Relaxed structures from a DFT study of one He atom in organosilicate glass (SiCOH) with one methyl group to three Si (modelled as Si30C10O55H30)

They can include metastable forms, forms that only their symmetry keeps from distorting, and reference structures, such as a clean host or a free molecule. Many lattices were held, and may come from another functional. Learned potentials proposed many of the starting structures, and made any amorphous part.

A cell of the film with one added He (10 C, 30 H, 1 He, 55 O and 30 Si atoms), relaxed in r2SCAN+rVV10:
126
Lattice="12.0529 -0.1665 0.149 -0.1665 11.8521 0.194 0.1479 0.1981 12.4905" pbc="T T T"
O 10.389 0.08 0.245
O 3.817 9.141 0.531
C 8.341 9.475 0.539
H 2.919 3.976 0.563
H 9.416 9.651 0.582
O 4.223 1.178 0.686
Si 2.642 1.56 0.752
Si 8.739 5.386 0.76
H 7.848 10.325 1.015
O 5.67 7.349 1.129
H 8.11 8.586 1.131
O 6.65 2.108 1.17
C 2.369 3.311 1.238
H 1.306 3.572 1.185
H 10.257 7.268 1.189
O 9.309 2.146 1.428
Si 10.109 0.768 1.679
Si 5.451 1.172 1.711
O 7.941 4.343 1.724
H 2.799 6.358 1.674
Si 4.414 8.207 1.723
O 1.889 0.534 1.794
C 9.725 6.53 1.796
Si 7.91 2.76 1.957
O 5.851 11.519 2.135
H 2.722 3.496 2.258
H 10.467 5.934 2.337
C 3.141 7.082 2.42
O 11.476 1.083 2.49
H 9.117 7.061 2.535
O 9.007 11.611 2.702
H 2.273 7.65 2.768
Si 0.729 0.467 2.923
O 4.985 9.145 2.929
O 4.914 1.727 3.15
H 11.714 7.735 3.155
H 3.547 6.524 3.269
Si 5.716 10.491 3.392
O 0.118 10.794 3.447
O 7.768 2.415 3.518
O 7.205 10.159 3.947
Si 8.594 10.975 4.126
C 11.715 7.911 4.232
O 1.239 1.17 4.282
H 0.647 7.806 4.474
Si 4.936 1.023 4.619
Si 11.355 9.663 4.634
O 9.75 9.964 4.587
O 4.868 11.263 4.555
H 10.974 7.245 4.685
O 8.571 0.353 4.981
Si 7.777 1.772 4.988
He 2.746 9.284 5.143
O 3.628 1.457 5.419
O 6.241 1.525 5.441
H 6.3 7.766 5.456
H 1.715 3.929 5.629
Si 2.024 1.485 5.669
O 8.513 2.833 5.933
H 6.903 6.175 5.954
H 5.166 6.517 6.002
C 6.158 6.948 6.17
O 11.821 9.984 6.152
C 1.476 3.111 6.315
H 0.392 3.103 6.474
O 1.737 0.335 6.77
H 11.973 6.663 7.032
H 1.954 3.313 7.28
Si 8.93 3.231 7.431
O 9.73 4.634 7.404
H 0.748 5.453 7.633
Si 11.326 10.106 7.679
C 0.052 6.276 7.817
Si 6.331 7.545 7.898
O 3.204 10.299 7.935
O 10.5 11.475 7.893
O 9.879 2.062 8.045
O 10.38 8.854 8.036
O 7.773 8.285 8.085
O 5.175 8.631 8.235
Si 1.922 11.239 8.21
O 8.107 0.078 8.283
O 7.587 3.345 8.322
H 3.647 4.644 8.379
Si 9.645 0.532 8.528
H 0.507 6.957 8.543
O 0.61 10.298 8.456
Si 10.499 5.476 8.585
O 6.215 6.294 8.938
Si 9.166 8.216 8.895
Si 4.468 9.917 8.883
O 5.446 11.208 8.908
H 3.108 6.156 9.127
O 9.542 6.667 9.142
O 2.419 0.277 9.338
C 3.598 5.196 9.323
Si 6.752 11.845 9.599
O 10.697 4.45 9.82
Si 7.177 3.007 9.856
O 6.633 1.488 9.958
H 2.972 4.622 10.015
Si 5.296 5.442 9.978
O 9.859 0.444 10.132
O 6.004 4.011 10.284
O 9.038 9.043 10.279
O 3.961 9.56 10.374
O 0.233 0.331 10.686
H 1.304 8.017 10.672
Si 1.828 0.254 10.847
O 8.5 3.195 10.778
O 7.208 10.915 10.828
Si 10.007 3.725 11.08
O 6.668 8.408 11.241
Si 10.917 0.859 11.276
Si 7.864 9.518 11.317
O 10.981 2.47 11.408
O 5.248 6.227 11.412
H 2.512 7.015 11.506
C 1.934 7.943 11.566
O 2.273 1.534 11.718
Si 3.028 9.418 11.692
O 2.107 10.757 11.803
Si 6.375 7.113 12.164
O 9.929 4.773 12.301
O 7.768 6.312 12.329
H 1.268 7.876 12.434

A cell of the film with one added He (10 C, 30 H, 1 He, 55 O and 30 Si atoms), relaxed in r2SCAN+rVV10:
126
Lattice="12.0529 -0.1665 0.149 -0.1665 11.8521 0.194 0.1479 0.1981 12.4905" pbc="T T T"
O 10.386 0.078 0.246
O 3.808 9.135 0.523
C 8.334 9.476 0.536
H 2.903 3.978 0.556
H 9.409 9.653 0.58
O 4.22 1.187 0.689
Si 2.636 1.56 0.749
Si 8.74 5.387 0.763
H 7.84 10.328 1.008
O 5.665 7.348 1.127
H 8.102 8.59 1.131
O 6.644 2.119 1.176
C 2.353 3.311 1.23
H 1.289 3.567 1.174
H 10.25 7.279 1.169
O 9.306 2.145 1.429
Si 10.106 0.767 1.679
Si 5.447 1.18 1.715
O 7.951 4.346 1.739
H 2.791 6.361 1.669
Si 4.408 8.206 1.718
O 1.886 0.535 1.793
C 9.73 6.54 1.785
Si 7.91 2.762 1.963
O 5.848 11.527 2.136
H 2.703 3.5 2.251
H 10.483 5.95 2.317
C 3.138 7.08 2.418
O 11.472 1.085 2.489
H 9.129 7.068 2.531
O 9.005 11.611 2.704
H 2.273 7.646 2.776
Si 0.725 0.469 2.922
O 4.979 9.149 2.919
O 4.907 1.729 3.155
H 11.732 7.739 3.154
H 3.55 6.516 3.261
Si 5.709 10.493 3.387
O 0.109 10.798 3.448
O 7.77 2.408 3.521
O 7.198 10.159 3.944
He 11.013 3.873 4.057
Si 8.59 10.97 4.124
C 11.731 7.915 4.231
O 1.238 1.171 4.279
H 0.668 7.826 4.473
Si 4.931 1.019 4.621
Si 11.351 9.662 4.632
O 9.744 9.953 4.581
O 4.857 11.259 4.551
H 11.001 7.237 4.685
O 8.572 0.345 4.983
Si 7.775 1.764 4.991
O 3.625 1.452 5.424
O 6.239 1.514 5.442
H 6.295 7.761 5.453
H 1.71 3.929 5.625
Si 2.019 1.484 5.669
O 8.509 2.824 5.936
H 6.892 6.168 5.952
H 5.156 6.517 6
O 11.812 9.986 6.15
C 6.15 6.944 6.168
C 1.475 3.111 6.314
H 0.392 3.102 6.479
O 1.727 0.335 6.77
H 11.969 6.654 7.027
H 1.957 3.315 7.275
Si 8.926 3.225 7.433
O 9.726 4.628 7.404
H 0.744 5.447 7.634
Si 11.322 10.102 7.679
C 0.047 6.27 7.814
Si 6.326 7.541 7.895
O 3.2 10.297 7.927
O 10.496 11.47 7.899
O 9.878 2.058 8.046
O 10.377 8.848 8.033
O 7.77 8.279 8.079
O 5.172 8.63 8.231
Si 1.917 11.236 8.206
O 8.103 0.077 8.283
O 7.584 3.34 8.324
H 3.647 4.633 8.378
Si 9.641 0.529 8.531
H 0.5 6.953 8.539
O 0.608 10.292 8.452
Si 10.493 5.471 8.585
O 6.209 6.291 8.936
Si 9.161 8.212 8.892
Si 4.463 9.916 8.877
O 5.44 11.208 8.901
H 3.107 6.148 9.12
O 9.537 6.662 9.14
O 2.415 0.272 9.335
C 3.595 5.189 9.321
Si 6.745 11.842 9.596
O 10.692 4.447 9.821
Si 7.173 3.003 9.858
O 6.628 1.484 9.96
H 2.967 4.618 10.013
Si 5.293 5.438 9.977
O 9.852 0.443 10.136
O 6.002 4.008 10.284
O 9.033 9.04 10.275
O 3.956 9.559 10.366
O 0.227 0.331 10.683
H 1.302 8.007 10.657
Si 1.823 0.248 10.843
O 8.497 3.191 10.78
O 7.198 10.908 10.824
Si 10.002 3.722 11.082
O 6.666 8.4 11.239
Si 10.913 0.858 11.277
Si 7.858 9.514 11.313
O 10.978 2.469 11.41
O 5.243 6.223 11.411
H 2.51 7.007 11.493
C 1.93 7.934 11.553
O 2.274 1.526 11.714
Si 3.022 9.411 11.683
O 2.097 10.748 11.795
Si 6.37 7.107 12.164
O 9.925 4.769 12.303
O 7.762 6.304 12.335
H 1.263 7.865 12.419

A cell of the film with one added He (10 C, 30 H, 1 He, 55 O and 30 Si atoms), relaxed in r2SCAN+rVV10:
126
Lattice="12.0529 -0.1665 0.149 -0.1665 11.8521 0.194 0.1479 0.1981 12.4905" pbc="T T T"
O 10.405 0.083 0.244
H 2.908 3.982 0.543
O 3.798 9.132 0.532
C 8.35 9.47 0.542
H 9.425 9.652 0.582
O 4.221 1.193 0.674
Si 2.638 1.566 0.742
Si 8.744 5.39 0.757
H 7.855 10.318 1.02
O 5.672 7.357 1.128
H 8.125 8.581 1.134
O 6.654 2.113 1.159
C 2.359 3.318 1.22
H 1.296 3.577 1.166
H 10.264 7.27 1.193
O 9.312 2.152 1.416
Si 10.116 0.777 1.672
Si 5.45 1.18 1.697
O 7.945 4.346 1.722
H 2.804 6.348 1.671
Si 4.409 8.204 1.722
O 1.892 0.542 1.792
C 9.731 6.531 1.796
Si 7.913 2.763 1.95
O 5.842 11.523 2.115
H 2.711 3.508 2.239
H 10.472 5.933 2.338
C 3.148 7.066 2.421
O 11.479 1.099 2.486
H 9.122 7.059 2.536
O 9.013 11.62 2.692
H 2.281 7.627 2.781
Si 0.73 0.479 2.92
O 4.975 9.149 2.923
O 4.917 1.736 3.137
H 11.734 7.739 3.159
H 3.565 6.503 3.262
Si 5.709 10.497 3.373
O 0.111 10.808 3.443
O 7.774 2.416 3.51
O 7.203 10.166 3.917
Si 8.592 10.977 4.109
C 11.733 7.924 4.235
O 1.239 1.178 4.279
H 0.671 7.839 4.479
O 4.86 11.27 4.535
Si 4.935 1.029 4.604
Si 11.351 9.673 4.629
O 9.743 9.96 4.571
H 11.004 7.249 4.695
O 8.572 0.351 4.971
Si 7.778 1.771 4.98
O 3.63 1.469 5.405
O 6.242 1.521 5.429
H 6.303 7.758 5.461
H 1.708 3.93 5.643
Si 2.027 1.487 5.666
O 8.507 2.83 5.932
H 6.9 6.166 5.965
H 5.165 6.515 6.01
O 11.807 10.001 6.147
C 6.158 6.943 6.178
C 1.474 3.106 6.324
H 0.39 3.091 6.484
He 6.653 10.393 6.571
O 1.752 0.328 6.759
H 11.97 6.656 7.022
H 1.951 3.304 7.29
Si 8.918 3.23 7.431
O 9.716 4.635 7.406
H 0.745 5.446 7.626
Si 11.321 10.111 7.678
C 0.049 6.27 7.808
Si 6.333 7.539 7.906
O 3.207 10.287 7.936
O 10.492 11.476 7.901
O 9.869 2.062 8.046
O 10.38 8.854 8.033
O 7.776 8.277 8.09
O 5.177 8.624 8.249
Si 1.927 11.234 8.203
O 8.097 0.078 8.295
O 7.576 3.341 8.323
H 3.648 4.644 8.385
O 0.61 10.299 8.447
Si 9.635 0.534 8.534
H 0.504 6.952 8.533
Si 10.496 5.475 8.582
O 6.218 6.287 8.945
Si 9.17 8.217 8.897
Si 4.464 9.906 8.895
O 5.436 11.201 8.936
H 3.112 6.158 9.13
O 9.55 6.669 9.149
O 2.423 0.272 9.331
C 3.598 5.198 9.329
Si 6.746 11.844 9.616
O 10.698 4.447 9.814
Si 7.173 3.006 9.862
O 6.627 1.489 9.971
H 2.969 4.626 10.019
Si 5.296 5.441 9.985
O 9.851 0.45 10.138
O 6.003 4.01 10.294
O 9.041 9.049 10.279
O 3.945 9.538 10.377
O 0.23 0.335 10.666
H 1.281 8.005 10.681
Si 1.824 0.25 10.837
O 8.501 3.196 10.776
O 7.212 10.919 10.845
Si 10.008 3.727 11.077
O 6.672 8.411 11.24
Si 10.92 0.863 11.271
Si 7.869 9.519 11.322
O 10.984 2.474 11.406
O 5.248 6.23 11.417
H 2.49 7.006 11.515
C 1.911 7.934 11.574
O 2.268 1.529 11.71
Si 3.009 9.407 11.694
O 2.093 10.751 11.795
Si 6.377 7.117 12.164
O 9.931 4.778 12.294
O 7.771 6.318 12.33
H 1.247 7.868 12.443

A cell of the film with one added He (10 C, 30 H, 1 He, 55 O and 30 Si atoms), relaxed in r2SCAN+rVV10:
126
Lattice="12.0529 -0.1665 0.149 -0.1665 11.8521 0.194 0.1479 0.1981 12.4905" pbc="T T T"
O 10.381 0.065 0.233
O 3.81 9.126 0.505
C 8.314 9.472 0.54
H 2.939 3.951 0.598
H 9.39 9.643 0.588
O 4.226 1.14 0.68
Si 2.648 1.534 0.761
Si 8.712 5.367 0.756
H 7.823 10.326 1.01
O 5.641 7.316 1.111
H 8.076 8.587 1.135
O 6.653 2.071 1.163
H 1.328 3.549 1.228
H 10.215 7.261 1.197
C 2.39 3.281 1.269
O 9.311 2.126 1.433
H 2.735 6.376 1.649
Si 10.109 0.745 1.672
Si 5.455 1.133 1.704
O 7.923 4.315 1.72
Si 4.394 8.187 1.701
O 1.898 0.502 1.8
C 9.683 6.518 1.799
Si 7.905 2.732 1.955
O 5.857 11.481 2.126
H 2.752 3.452 2.288
H 10.425 5.927 2.346
C 3.105 7.081 2.399
O 11.481 1.054 2.476
H 9.065 7.043 2.534
O 9.013 11.583 2.696
H 2.257 7.666 2.767
Si 0.729 0.44 2.92
O 4.978 9.112 2.911
O 4.916 1.683 3.144
H 3.51 6.503 3.236
H 11.709 7.705 3.164
Si 5.72 10.45 3.379
O 0.118 10.768 3.448
O 7.759 2.386 3.514
O 7.211 10.115 3.929
Si 8.594 10.941 4.116
C 11.719 7.887 4.241
O 1.228 1.15 4.278
H 0.656 7.787 4.476
O 4.878 11.218 4.549
Si 4.939 0.977 4.613
Si 11.357 9.639 4.638
O 9.752 9.936 4.586
H 10.985 7.221 4.704
O 8.562 0.317 4.971
Si 7.773 1.739 4.982
O 3.626 1.401 5.408
O 6.238 1.49 5.439
H 6.353 7.798 5.436
H 1.783 3.932 5.528
Si 2.023 1.485 5.654
O 8.515 2.797 5.925
H 6.997 6.229 5.947
H 5.249 6.505 5.939
He 2.623 6.965 6.078
C 6.217 6.973 6.142
C 1.522 3.146 6.244
O 11.822 9.965 6.155
H 0.439 3.174 6.403
O 1.703 0.375 6.788
H 11.947 6.666 7.03
H 2.006 3.372 7.2
Si 8.919 3.213 7.421
O 9.709 4.622 7.39
H 0.719 5.45 7.622
Si 11.319 10.104 7.679
C 0.024 6.272 7.811
Si 6.328 7.564 7.877
O 3.187 10.321 7.909
O 10.48 11.468 7.872
O 10.379 8.851 8.048
O 9.874 2.057 8.051
O 7.756 8.325 8.096
O 5.148 8.634 8.194
Si 1.908 11.26 8.209
O 8.092 0.079 8.276
O 7.57 3.324 8.301
H 3.637 4.679 8.319
Si 9.633 0.524 8.521
H 0.479 6.947 8.542
O 0.599 10.317 8.46
Si 10.468 5.472 8.573
O 6.206 6.305 8.908
Si 9.153 8.222 8.897
Si 4.448 9.918 8.855
O 5.433 11.203 8.89
H 3.106 6.186 9.081
O 9.505 6.662 9.118
O 2.422 0.285 9.341
C 3.585 5.22 9.27
Si 6.736 11.839 9.589
Si 7.152 3 9.836
O 10.664 4.452 9.813
Si 5.28 5.448 9.937
O 6.611 1.48 9.951
H 2.949 4.644 9.95
O 9.851 0.42 10.123
O 5.977 4.01 10.241
O 9.035 9.032 10.292
O 3.939 9.551 10.343
O 0.229 0.34 10.676
H 1.289 8.014 10.65
Si 1.822 0.254 10.846
O 8.469 3.196 10.766
O 7.191 10.904 10.815
Si 9.978 3.719 11.07
O 6.657 8.397 11.235
Si 10.904 0.85 11.265
Si 7.849 9.511 11.315
O 10.95 2.462 11.392
O 5.228 6.222 11.378
H 2.494 7.008 11.481
C 1.918 7.937 11.544
O 2.266 1.526 11.729
Si 3.016 9.409 11.669
O 2.096 10.749 11.791
Si 6.354 7.095 12.145
O 9.906 4.758 12.298
O 7.74 6.283 12.318
H 1.253 7.87 12.411

A cell of the film with one added He (10 C, 30 H, 1 He, 55 O and 30 Si atoms), relaxed in r2SCAN+rVV10:
126
Lattice="12.0529 -0.1665 0.149 -0.1665 11.8521 0.194 0.1479 0.1981 12.4905" pbc="T T T"
O 10.42 0.094 0.252
H 2.898 4.005 0.549
O 3.843 9.151 0.521
C 8.361 9.497 0.54
H 9.436 9.675 0.584
O 4.233 1.223 0.696
Si 2.647 1.585 0.749
Si 8.778 5.407 0.769
H 7.867 10.351 1.01
O 5.703 7.372 1.139
H 8.13 8.614 1.138
O 6.656 2.16 1.18
C 2.348 3.336 1.221
H 1.283 3.583 1.156
H 10.294 7.295 1.174
O 9.316 2.157 1.419
Si 10.127 0.787 1.681
Si 5.46 1.217 1.72
O 7.987 4.371 1.748
H 2.821 6.382 1.674
Si 4.44 8.228 1.722
O 1.899 0.561 1.797
C 9.769 6.558 1.79
Si 7.93 2.786 1.965
O 5.866 11.564 2.14
H 2.688 3.53 2.244
H 10.518 5.967 2.327
C 3.171 7.1 2.422
O 11.489 1.118 2.495
H 9.166 7.09 2.531
O 9.029 11.629 2.707
H 2.308 7.667 2.782
Si 0.741 0.499 2.928
O 4.999 9.182 2.92
O 4.923 1.766 3.16
H 11.758 7.761 3.156
H 3.584 6.535 3.264
Si 5.727 10.527 3.389
O 7.793 2.428 3.523
O 0.123 10.829 3.454
O 7.215 10.189 3.946
Si 8.609 10.994 4.129
C 11.753 7.941 4.233
O 1.256 1.202 4.285
He 10.957 3.658 4.26
H 0.69 7.856 4.478
Si 4.948 1.052 4.625
Si 11.368 9.687 4.636
O 9.76 9.975 4.589
O 4.874 11.293 4.552
H 11.025 7.261 4.688
O 8.591 0.369 4.988
Si 7.796 1.788 4.994
O 3.643 1.487 5.429
O 6.259 1.545 5.444
H 6.327 7.759 5.463
Si 2.038 1.505 5.677
H 1.733 3.948 5.67
O 8.529 2.848 5.943
H 6.929 6.169 5.968
H 5.192 6.513 6.014
C 6.184 6.944 6.181
O 11.833 10.005 6.153
C 1.486 3.121 6.342
H 0.401 3.115 6.492
O 1.757 0.34 6.765
H 12.007 6.671 7.043
H 1.957 3.308 7.313
Si 8.956 3.245 7.438
O 9.76 4.646 7.405
H 0.779 5.462 7.652
Si 11.348 10.116 7.684
C 0.082 6.285 7.83
Si 6.355 7.55 7.906
O 3.229 10.309 7.927
O 10.528 11.487 7.909
O 9.906 2.074 8.047
O 10.403 8.863 8.037
O 7.797 8.29 8.091
O 5.2 8.642 8.23
Si 1.946 11.246 8.205
O 8.132 0.092 8.283
O 7.62 3.365 8.337
H 3.674 4.635 8.406
Si 9.669 0.547 8.535
O 0.638 10.301 8.454
Si 10.525 5.486 8.591
H 0.532 6.968 8.558
Si 9.191 8.226 8.899
Si 4.494 9.929 8.876
O 5.47 11.222 8.898
O 6.233 6.305 8.953
H 3.131 6.151 9.143
O 9.569 6.677 9.148
O 2.44 0.285 9.333
C 3.623 5.195 9.346
Si 6.774 11.857 9.595
O 10.717 4.457 9.824
Si 7.206 3.017 9.869
O 6.658 1.499 9.96
H 3 4.624 10.042
Si 5.323 5.449 9.996
O 9.877 0.463 10.141
O 6.036 4.021 10.301
O 9.065 9.055 10.283
O 3.988 9.573 10.366
O 0.252 0.337 10.681
H 1.337 8.018 10.66
Si 1.848 0.259 10.842
O 8.528 3.199 10.794
O 7.226 10.922 10.822
Si 10.034 3.734 11.089
O 6.696 8.415 11.245
Si 10.943 0.871 11.28
Si 7.888 9.53 11.317
O 11.014 2.483 11.415
O 5.277 6.235 11.43
H 2.547 7.022 11.497
C 1.965 7.947 11.556
O 2.291 1.54 11.713
Si 3.054 9.426 11.683
O 2.128 10.762 11.795
Si 6.405 7.126 12.175
O 9.96 4.785 12.308
O 7.799 6.326 12.342
H 1.297 7.877 12.421

A cell of the film with one added He (10 C, 30 H, 1 He, 55 O and 30 Si atoms), relaxed in r2SCAN+rVV10:
126
Lattice="11.9381 -0.1924 -0.2767 -0.1928 12.2302 -0.2485 -0.2786 -0.251 11.684" pbc="T T T"
Si 3.575 7.651 -0.191
C 9.148 9.714 -0.235
O 3.03 9.174 -0.078
O 5.818 3.08 0.014
O 1.298 11.118 -0.009
O 3.372 4.133 0.079
O 0.785 4.556 0.128
O 2.42 6.598 0.202
Si 7.447 10.208 0.234
H 0.081 1.537 0.275
Si 4.255 2.797 0.332
H 9.789 9.735 0.648
Si 2.21 5.068 0.724
O 10.328 5.069 0.688
O 7.73 4.688 0.84
O 4.846 7.398 0.754
O 7.432 11.637 1.035
C 0.589 1.406 1.234
H 1.48 2.038 1.228
O 6.827 9.098 1.249
Si 0.861 11.898 1.338
H 11.715 7.684 1.591
H 9.466 2.193 1.692
Si 9.119 4.636 1.683
O 11.567 10.859 1.715
O 4.151 2.464 1.94
Si 5.795 8.033 1.876
H -0.068 1.781 2.025
H 1.421 8.427 2.245
C 9.446 2.994 2.44
O 6.499 1.443 2.537
O 2.059 11.885 2.466
Si 6.873 -0.118 2.624
C 2.216 4.999 2.563
O 6.612 6.841 2.565
C 0.403 8.332 2.642
O 5.291 11.293 2.599
H 2.072 3.974 2.919
O 8.984 5.752 2.867
Si 11.673 9.761 2.916
H 10.411 3.004 2.958
H 3.169 5.363 2.964
H 1.417 5.621 2.976
O 4.855 8.731 2.998
Si 5.257 2.313 3.099
H 8.673 2.738 3.172
O 5.871 3.745 3.545
H 0.448 7.652 3.501
O 10.16 9.601 3.461
Si 7.777 6.523 3.623
Si 4.854 10.178 3.7
O 7.622 11.867 3.678
Si 2.092 11.423 4.027
O 8.333 7.877 4.281
O 3.385 10.479 4.27
O 0.725 10.609 4.335
O 4.613 1.639 4.424
Si 9.397 8.994 4.738
O 7.138 5.638 4.818
O 5.961 10.219 4.894
Si 6.263 4.305 5.012
Si 7.316 11.108 5.075
H 10.178 5.261 5.177
O 2.423 0.471 5.273
O 8.577 10.186 5.458
He 5.255 7.613 5.585
Si 3.733 1.296 5.74
O 10.487 8.378 5.74
O 7.187 3.187 5.787
O 4.883 4.62 5.815
C 10.129 5.557 6.23
O 7.262 -0.069 6.519
O 3.297 2.644 6.522
H 9.075 5.67 6.506
O 0.707 7.103 6.456
Si 11.051 7.107 6.561
O 4.627 0.375 6.729
H 10.541 4.737 6.829
O 2.403 5.085 6.837
Si 3.733 4.161 6.875
H 7.406 9.003 7.265
Si 7.396 3.058 7.398
Si 1.873 6.511 7.413
Si 6.05 0.385 7.5
O 3.163 7.499 7.467
O 6.377 1.909 7.949
O 8.877 2.737 7.971
O 6.991 4.519 7.957
O 10.954 7.509 8.142
H 8.493 10.011 8.229
O 5.596 6.675 8.287
C 7.625 9.348 8.279
H 2.195 9.665 8.336
O 4.389 4.307 8.362
O 5.806 11.625 8.519
Si 4.342 7.671 8.566
O 4.833 9.194 8.573
Si 5.741 5.135 8.766
H 1.179 11.026 8.806
O 1.211 6.4 8.906
H 7.908 8.463 8.858
Si 6.116 10.098 9.014
C 2.025 10.404 9.123
H 2.907 11.044 9.176
H 8.704 0.155 9.499
H 10.452 0.44 9.456
Si 9.157 2.535 9.588
Si -0.022 7.212 9.63
C 9.514 0.763 9.917
H 3.659 1.391 9.917
O 3.752 7.168 9.972
O 10.368 3.504 10.062
O 6.067 4.999 10.339
O 11.094 6.032 10.319
O 7.805 2.972 10.38
O 0.441 8.504 10.478
O 6.182 10.118 10.635
Si 1.565 9.664 10.744
H 9.317 10.13 10.706
H 9.56 0.557 10.991
H 2.379 0.912 11.04
C 3.443 1.144 10.964
H 8.881 8.446 11.042
Si 10.986 4.61 11.073
H 4.014 0.244 11.219
Si 6.72 3.809 11.24

A cell of the film with one added He (10 C, 30 H, 1 He, 55 O and 30 Si atoms), relaxed in r2SCAN+rVV10:
126
Lattice="11.9381 -0.1924 -0.2767 -0.1928 12.2302 -0.2485 -0.2786 -0.251 11.684" pbc="T T T"
Si 3.581 7.647 -0.184
C 9.15 9.734 -0.233
O 3.033 9.169 -0.075
O 5.828 3.08 0.007
O 1.316 11.124 -0.001
O 3.38 4.127 0.062
O 0.794 4.552 0.103
O 2.43 6.593 0.214
Si 7.45 10.226 0.238
H 0.089 1.537 0.285
Si 4.266 2.793 0.322
O 10.345 5.049 0.7
Si 2.215 5.054 0.713
H 9.792 9.757 0.65
O 7.747 4.677 0.837
O 4.853 7.402 0.763
O 7.435 11.651 1.046
C 0.604 1.41 1.24
H 1.497 2.039 1.224
O 6.828 9.112 1.247
Si 0.876 11.902 1.346
H 11.699 7.698 1.572
H 9.468 2.171 1.688
Si 9.13 4.616 1.688
O 11.58 10.863 1.72
O 4.159 2.465 1.93
Si 5.81 8.037 1.877
H -0.046 1.789 2.034
H 1.411 8.405 2.244
C 9.449 2.97 2.439
O 6.643 6.843 2.544
O 2.072 11.886 2.476
Si 6.878 -0.112 2.64
O 6.501 1.448 2.558
C 2.21 4.953 2.55
C 0.39 8.326 2.634
O 5.3 11.292 2.616
H 2.029 3.926 2.885
O 8.991 5.724 2.882
Si 11.681 9.76 2.917
H 10.413 2.974 2.96
H 3.174 5.273 2.961
H 1.432 5.595 2.974
O 4.883 8.724 3.016
Si 5.254 2.324 3.101
H 8.674 2.715 3.168
O 5.859 3.761 3.543
H 0.413 7.635 3.484
O 10.17 9.611 3.469
Si 7.789 6.519 3.62
Si 4.867 10.172 3.714
O 7.628 11.867 3.69
Si 2.103 11.417 4.035
O 8.355 7.872 4.271
O 3.396 10.473 4.278
O 0.74 10.598 4.337
O 4.599 1.657 4.422
He 2.841 7.395 4.526
Si 9.408 8.994 4.741
O 7.122 5.657 4.818
O 5.971 10.214 4.912
Si 6.252 4.32 5.011
Si 7.326 11.105 5.087
H 10.177 5.262 5.195
O 2.427 0.465 5.283
O 8.584 10.18 5.465
Si 3.733 1.301 5.743
O 10.494 8.378 5.747
O 7.18 3.201 5.78
O 4.873 4.629 5.818
C 10.122 5.562 6.246
O 7.274 -0.07 6.53
O 3.296 2.646 6.534
H 9.068 5.68 6.516
O 0.706 7.101 6.475
Si 11.05 7.109 6.575
O 4.639 0.38 6.721
H 10.528 4.742 6.85
Si 3.731 4.164 6.886
O 2.399 5.084 6.86
H 7.408 9.013 7.274
Si 7.397 3.067 7.39
Si 1.873 6.513 7.432
Si 6.056 0.391 7.5
O 3.166 7.499 7.476
O 6.382 1.917 7.943
O 8.88 2.745 7.957
O 6.997 4.528 7.954
O 10.952 7.516 8.155
H 8.492 10.022 8.241
O 5.604 6.682 8.289
C 7.624 9.359 8.289
H 2.191 9.662 8.34
O 4.398 4.311 8.368
O 5.801 11.634 8.52
Si 4.347 7.673 8.574
O 4.833 9.198 8.587
Si 5.75 5.142 8.768
H 1.181 11.026 8.814
O 1.212 6.413 8.926
H 7.905 8.474 8.868
Si 6.114 10.11 9.021
C 2.026 10.4 9.129
H 2.91 11.038 9.179
H 10.468 0.452 9.434
H 8.721 0.159 9.479
Si 9.163 2.541 9.574
Si -0.026 7.222 9.646
C 9.529 0.77 9.898
H 3.672 1.381 9.91
O 3.762 7.162 9.98
O 10.367 3.517 10.05
O 6.083 5.004 10.34
O 11.089 6.043 10.336
O 7.809 2.969 10.368
O 0.434 8.514 10.495
O 6.183 10.141 10.641
H 9.319 10.147 10.706
Si 1.57 9.665 10.751
H 9.578 0.563 10.972
H 2.395 0.901 11.036
C 3.458 1.136 10.957
H 8.884 8.464 11.047
Si 10.989 4.61 11.072
H 4.032 0.239 11.214
Si 6.732 3.808 11.234
